Relaxed point defects in CaFe2Si2Al8 (Cmcm)

Each is one defect in a periodic cell, named by the atoms that it adds and removes. Nearby atoms may have rearranged, and its site needn't be the most stable one. Unless it was free, the lattice is the bulk crystal's, which may come from another functional.

One Fe vacancy (Al48Ca6Fe11Si12), relaxed in r2SCAN:
77
Lattice="0 9.942 0 4.5085 -4.971 -8.5878 -4.5085 -14.9129 -17.1757" pbc="T T T"
Al -0.05 -16.072 -25.178
Al 0.012 -11.528 -24.916
Ca -0.005 -8.691 -23.608
Al 0.005 -11.542 -22.302
Al -0.014 -16.108 -21.997
Fe -2.246 -12.419 -21.471
Al -2.017 -9.932 -21.488
Al 0.014 -13.718 -20.942
Al -0.005 -8.342 -20.638
Al -3.189 -11.164 -19.381
Si -2.042 -13.487 -19.309
Ca 0.005 -11.193 -19.331
Si -2.467 -8.468 -19.331
Al -1.33 -6.219 -19.334
Al 1.328 -6.21 -19.322
Al -0.012 -8.356 -18.023
Al 0.05 -3.812 -17.761
Fe 2.246 -12.429 -17.176
Al -2.062 -9.968 -17.189
Al 2.041 -9.941 -17.184
Fe -2.254 -7.456 -17.176
Fe 2.252 -7.467 -17.178
Al -2.447 -4.945 -17.162
Al -0.002 -6.188 -16.667
Al -0.007 -11.547 -16.336
Si -2.467 -11.367 -15.043
Al -3.178 -8.694 -15.018
Ca -0.009 -8.72 -15.041
Si -2.041 -6.445 -15.02
Si 2.043 -6.431 -15.036
Al -1.319 -3.749 -14.971
Al 1.342 -3.736 -15.032
Si 2.436 -1.44 -15.03
Al 0.005 -1.591 -13.708
Al -0.009 -6.172 -13.411
Al -2.034 -9.952 -12.898
Fe -2.242 -7.465 -12.877
Fe 2.254 -7.456 -12.882
Al -2.492 -4.981 -12.863
Al 2.483 -4.975 -12.888
Fe -2.263 -2.494 -12.88
Fe 2.254 -2.485 -12.882
Al 2.025 0.004 -12.876
Al 0.006 -3.766 -12.358
Al 0.004 -8.348 -12.054
Si -2.411 -8.517 -10.746
Al -1.328 -6.215 -10.739
Al 1.331 -6.21 -10.732
Si -2.024 -3.511 -10.737
Si 2.072 -3.531 -10.734
Ca -0.007 -1.235 -10.732
Al 3.167 -1.235 -10.732
Si 2.466 1.46 -10.728
Al 0 1.597 -9.421
Al 0.008 -3.766 -9.114
Al 2.468 -4.972 -8.58
Fe 2.263 -2.484 -8.588
Al -2.022 -0.012 -8.591
Al 2.022 0.012 -8.584
Fe 2.257 2.496 -8.585
Al -0.008 -6.176 -8.062
Al 0 -1.597 -7.755
Al -1.331 -3.732 -6.443
Al 1.328 -3.727 -6.436
Si 2.411 -1.425 -6.43
Ca 0.007 1.235 -6.444
Al 3.18 1.24 -6.442
Si 2.024 3.511 -6.438
Al -0.004 -1.594 -5.122
Al -0.006 3.766 -4.817
Fe 2.242 -2.477 -4.299
Al 2.034 0.01 -4.278
Al 0.009 6.172 -3.765
Al -0.005 1.591 -3.468
Ca 0.009 -1.222 -2.134
Al 0.007 1.605 -0.839
Al 0.002 6.188 -0.509
